Relaxed structures from a DFT study of the aqueous cleavage of the Si-N bond of Si(OH)3-NHSiH3 (a cluster model of silicon nitride) by HF with H3PO4; 3 further explicit waters, its parts already together

They can include metastable forms and fragments. Learned potentials proposed many of the starting structures.

The reactants' complex (1 F, 17 H, 1 N, 10 O, 1 P and 2 Si atoms, singlet), relaxed in B3LYP-D4 in a continuum of water:
32
pbc="F F F"
O -0.051 -0.602 -3.572
Si 0.186 0 -2.083
O 1.712 0.517 -2.057
O -0.973 1.043 -1.682
N 0.082 -1.393 -0.917
Si 0.751 -3.016 -1.41
F 0.92 3.405 0.86
O -0.487 0.676 2.833
P -1.642 1.296 1.943
O -2.214 2.459 2.882
O -2.704 0.3 1.608
O -1.027 2.022 0.75
O 1.378 -0.564 1.464
O -2.523 -1.751 -0.113
O 2.682 1.471 0.239
H -0.945 -0.817 -3.877
H 2.114 0.899 -1.229
H -1.031 1.416 -0.753
H 0.551 -1.112 -0.019
H -0.204 -3.587 -2.376
H 0.835 -3.814 -0.172
H 2.078 -2.777 -2.008
H 0.068 2.819 0.841
H 0.22 0.163 2.328
H -2.76 2.15 3.624
H 2.166 2.271 0.488
H 1.921 -1.215 1.935
H 1.996 0.132 1.126
H -2.627 -0.983 0.51
H -3.152 -1.584 -0.831
H 3.619 1.71 0.309
H -0.937 -1.533 -0.641

The products' complex (1 F, 17 H, 1 N, 10 O, 1 P and 2 Si atoms, singlet), relaxed in B3LYP-D4 in a continuum of water:
32
pbc="F F F"
O 0.665 -1.215 2.411
Si 1.47 -2.345 1.566
O 2.713 -1.689 0.722
O 0.522 -3.168 0.56
N 1.748 -0.089 -1.527
Si 1.316 -1.186 -2.931
F 2.066 -3.416 2.605
O -2.898 0.082 -0.781
P -1.493 -0.283 -0.173
O -0.997 -1.55 -0.814
O -1.838 -0.533 1.373
O -0.519 0.882 -0.282
O -3.83 2.454 -0.263
O -1.319 3.474 -0.174
O 1.165 1.277 1.84
H 0.934 -0.247 2.307
H 3.405 -1.194 1.189
H -0.103 -2.614 -0.004
H 2.252 -0.598 -0.774
H 2.465 -1.074 -3.853
H 0.086 -0.644 -3.531
H 1.186 -2.548 -2.396
H 0.894 0.335 -1.07
H -3.274 0.998 -0.55
H -4.268 2.499 0.601
H -1.047 -0.817 1.891
H -2.982 2.96 -0.158
H 2.35 0.694 -1.813
H -0.966 2.549 -0.191
H -1.028 3.84 0.674
H 0.792 1.915 2.467
H 0.534 1.253 1.078

An intermediate (1 F, 17 H, 1 N, 10 O, 1 P and 2 Si atoms, singlet), relaxed in B3LYP-D4 in a continuum of water:
32
pbc="F F F"
O -0.585 0.605 -3.425
Si 0.285 0.423 -2.017
O 1.226 -0.96 -1.771
O 0.091 1.469 -0.747
N -1.249 -0.701 -1.414
Si -2.915 -0.04 -1.629
F 1.615 1.297 -2.603
O 0.044 0.496 2.944
P -1.207 -0.042 2.119
O -2.273 -0.349 3.271
O -1.702 1.006 1.163
O -0.901 -1.388 1.499
O 3.155 -0.707 1.733
O 1.332 -2.088 0.592
O 1.838 1.632 1.321
H -0.156 1.154 -4.098
H 2.148 -0.855 -2.054
H 1.32 1.668 0.477
H -1.114 -0.991 -0.43
H -3.772 -0.607 -0.567
H -3.385 -0.497 -2.953
H -2.878 1.43 -1.557
H 0.428 -1.806 1.029
H 4.007 -0.772 1.273
H 2.088 -1.574 1.069
H -0.637 1.326 -0.084
H 0.723 0.974 2.383
H 2.825 0.21 1.564
H 1.3 -1.713 -0.347
H -1.176 -1.574 -1.949
H -2.629 0.442 3.711
H 2.151 2.532 1.496
